Relaxed surfaces of Rh2TiSn (I4/mmm)

Miller indices refer to the conventional cell with roughly a = 4.1 Å, c = 7.4 Å. A slab's termination, or an adsorbate's site, needn't be the most stable one. Unless it was free, the lattice is the bulk crystal's, which may come from another functional.

A (112) slab with Rh4Sn4 beyond the crystal's formula (12 Rh, 8 Sn and 4 Ti atoms), relaxed in r2SCAN:
24
Lattice="4.6745 0 0 0 5.8267 0 0 0 26.0916" pbc="T T F"
Sn 0.523 0 6.926
Sn 0.521 2.913 7.275
Rh 2.851 1.463 7.511
Rh 2.851 4.364 7.511
Ti 3 2.913 9.541
Rh 0.581 1.445 9.615
Rh 0.581 4.382 9.615
Sn 2.952 0 9.715
Sn 1.085 2.913 11.83
Ti 1.042 0 11.902
Rh 3.432 1.455 11.973
Rh 3.432 4.372 11.973
Rh 1.513 1.459 14.119
Rh 1.513 4.368 14.119
Ti 3.903 2.913 14.19
Sn 3.86 0 14.261
Sn 1.993 2.913 16.377
Rh 4.364 1.468 16.477
Rh 4.364 4.358 16.477
Ti 1.945 0 16.55
Rh 2.094 1.451 18.58
Rh 2.094 4.376 18.58
Sn 4.424 0 18.816
Sn 4.422 2.913 19.165

A (112) slab with Rh4Sn4 beyond the crystal's formula (20 Rh, 12 Sn and 8 Ti atoms), relaxed in r2SCAN:
40
Lattice="4.6745 0 0 0 11.6534 0 0 0 23.8133" pbc="T T F"
Sn 0.441 5.827 7.016
Sn 0.421 2.825 7.159
Sn 0.421 8.828 7.159
Ti 0.442 0 7.546
Rh 2.755 1.455 7.546
Rh 2.765 4.319 7.483
Rh 2.765 7.335 7.483
Rh 2.755 10.198 7.546
Rh 0.52 1.459 9.622
Ti 2.928 2.925 9.557
Rh 0.543 4.356 9.58
Sn 2.918 5.827 9.635
Rh 0.543 7.297 9.58
Ti 2.928 8.729 9.557
Rh 0.52 10.194 9.622
Sn 2.876 0 9.726
Ti 1.036 5.827 11.813
Rh 3.39 1.461 11.936
Sn 1.043 2.913 11.907
Rh 3.371 4.365 11.877
Rh 3.371 7.288 11.877
Sn 1.043 8.74 11.907
Rh 3.39 10.192 11.936
Ti 1.05 0 12
Sn 3.885 5.827 14.087
Sn 3.843 0 14.178
Rh 1.543 1.471 14.233
Rh 1.566 4.368 14.191
Rh 1.566 7.286 14.191
Rh 1.543 10.183 14.233
Ti 3.833 2.902 14.256
Ti 3.833 8.751 14.256
Rh 3.995 1.508 16.331
Rh 4.006 4.371 16.268
Ti 1.644 5.827 16.267
Rh 4.006 7.282 16.268
Rh 3.995 10.146 16.331
Sn 1.665 3.001 16.655
Sn 1.665 8.652 16.655
Sn 1.645 0 16.797

A (112) slab with Rh4Sn4 beyond the crystal's formula (20 Rh, 12 Sn and 8 Ti atoms), relaxed in r2SCAN:
40
Lattice="5.8267 0 0 0 9.349 0 0 0 23.8133" pbc="T T F"
Sn 0 8.874 6.834
Sn 2.913 4.185 7.111
Sn 2.913 8.859 7.305
Rh 1.473 1.858 7.545
Rh 4.354 1.858 7.545
Ti 0 4.154 7.501
Rh 1.468 6.517 7.456
Rh 4.359 6.517 7.456
Ti 2.913 6.389 9.493
Ti 2.913 1.716 9.613
Rh 1.457 4.111 9.575
Rh 4.369 4.111 9.575
Sn 0 6.462 9.615
Sn 0 1.715 9.724
Rh 1.468 8.781 9.674
Rh 4.359 8.781 9.674
Rh 1.459 5.964 11.822
Rh 4.368 5.964 11.822
Ti 0 3.631 11.907
Sn 2.913 3.631 11.907
Ti 0 8.306 11.907
Sn 2.913 8.306 11.907
Rh 1.459 1.299 11.991
Rh 4.368 1.299 11.991
Sn 0 5.548 14.089
Rh 1.468 7.831 14.139
Rh 4.359 7.831 14.139
Sn 0 0.801 14.198
Rh 1.457 3.152 14.238
Rh 4.369 3.152 14.238
Ti 2.913 5.546 14.201
Ti 2.913 0.874 14.32
Ti 0 3.109 16.313
Rh 1.473 5.404 16.268
Rh 4.354 5.404 16.268
Rh 1.468 0.746 16.357
Rh 4.359 0.746 16.357
Sn 2.913 7.753 16.508
Sn 2.913 3.078 16.703
Sn 0 7.738 16.979

A (112) slab with Rh2Sn4 beyond the crystal's formula (18 Rh, 12 Sn and 8 Ti atoms), relaxed in r2SCAN:
38
Lattice="5.8267 0 0 0 9.349 0 0 0 26.0916" pbc="T T F"
Sn 5.823 0.972 7.526
Sn 5.791 5.658 7.534
Rh 1.13 3.328 7.655
Sn 2.918 8.026 9.439
Sn 2.986 3.361 9.47
Ti 0.015 3.318 9.626
Ti 5.822 8.009 9.561
Rh 1.502 0.978 9.763
Rh 4.37 0.985 9.782
Rh 1.486 5.725 9.765
Rh 4.366 5.723 9.785
Rh 1.472 3.151 11.83
Rh 1.467 7.817 11.815
Rh 4.385 7.825 11.83
Sn 0.03 0.78 11.95
Rh 4.348 3.115 11.894
Ti 2.931 0.671 11.956
Sn 0.008 5.435 11.969
Ti 2.923 5.366 11.951
Sn 2.884 2.581 14.142
Ti 5.809 2.69 14.136
Sn 2.906 7.275 14.123
Ti 5.817 7.345 14.141
Rh 4.392 0.246 14.198
Rh 1.441 0.21 14.261
Rh 1.446 4.893 14.277
Rh 4.355 4.885 14.261
Rh 1.411 2.383 16.329
Rh 4.371 2.376 16.309
Rh 1.428 6.985 16.326
Rh 4.375 6.987 16.307
Ti 2.898 0.043 16.465
Ti 2.918 4.701 16.531
Sn 5.754 0 16.621
Sn 5.822 4.684 16.652
Rh 1.783 0.033 18.436
Sn 2.917 2.389 18.566
Sn 2.949 7.052 18.558

A (112) slab with Sn5Ti beyond the crystal's formula (18 Rh, 14 Sn and 10 Ti atoms), relaxed in r2SCAN:
42
Lattice="4.6745 0 0 0 11.6534 0 0 0 30.6483" pbc="T T F"
Sn 2.939 1.38 9.049
Sn 0.593 3.192 9.564
Sn 0.583 8.72 9.643
Ti 0.589 11.597 9.811
Rh 2.917 10.276 9.882
Sn 2.962 5.846 11.717
Ti 2.987 8.715 11.826
Rh 0.554 1.488 11.88
Ti 2.979 2.994 11.933
Rh 0.614 7.313 11.947
Rh 0.559 10.228 11.93
Sn 2.914 0.086 11.999
Rh 0.62 4.39 11.98
Rh 3.357 4.39 14.15
Ti 1.083 5.827 14.147
Sn 1.081 8.749 14.146
Ti 1.052 0.021 14.244
Rh 3.39 1.483 14.241
Sn 1.039 2.921 14.199
Rh 3.384 7.269 14.151
Rh 3.418 10.199 14.21
Sn 3.906 5.819 16.449
Rh 1.555 7.257 16.407
Ti 3.892 8.719 16.404
Rh 1.527 10.195 16.438
Rh 1.561 1.471 16.497
Ti 3.861 2.913 16.501
Rh 1.588 4.35 16.499
Sn 3.863 11.644 16.502
Sn 2.031 8.654 18.649
Rh 4.331 1.427 18.702
Rh 4.325 4.35 18.669
Ti 1.966 5.746 18.716
Rh 4.385 10.166 18.718
Ti 1.958 0.025 18.822
Rh 4.391 7.252 18.769
Sn 1.983 2.894 18.931
Ti 4.356 8.796 20.837
Rh 2.028 10.117 20.766
Sn 4.362 0.02 21.005
Sn 4.352 5.548 21.084
Sn 2.005 7.36 21.599

A (112) slab (12 Rh, 6 Sn and 6 Ti atoms), relaxed in r2SCAN:
24
Lattice="4.6745 0 0 0 5.8267 0 0 0 26.0916" pbc="T T F"
Sn 0.323 2.913 7.084
Ti 0.355 0 7.515
Rh 2.672 1.486 7.512
Rh 2.672 4.341 7.512
Ti 2.91 2.913 9.543
Rh 0.483 1.478 9.57
Rh 0.483 4.349 9.57
Sn 2.853 0 9.689
Ti 1.046 0 11.918
Sn 1.112 2.913 11.863
Rh 3.458 1.457 11.956
Rh 3.458 4.37 11.956
Rh 1.487 1.456 14.136
Rh 1.487 4.37 14.136
Sn 3.833 0 14.229
Ti 3.899 2.913 14.174
Sn 2.092 2.913 16.402
Ti 2.035 0 16.549
Rh 4.462 1.435 16.521
Rh 4.462 4.391 16.521
Rh 2.273 1.427 18.579
Ti 4.59 2.913 18.577
Rh 2.273 4.399 18.579
Sn 4.622 0 19.007
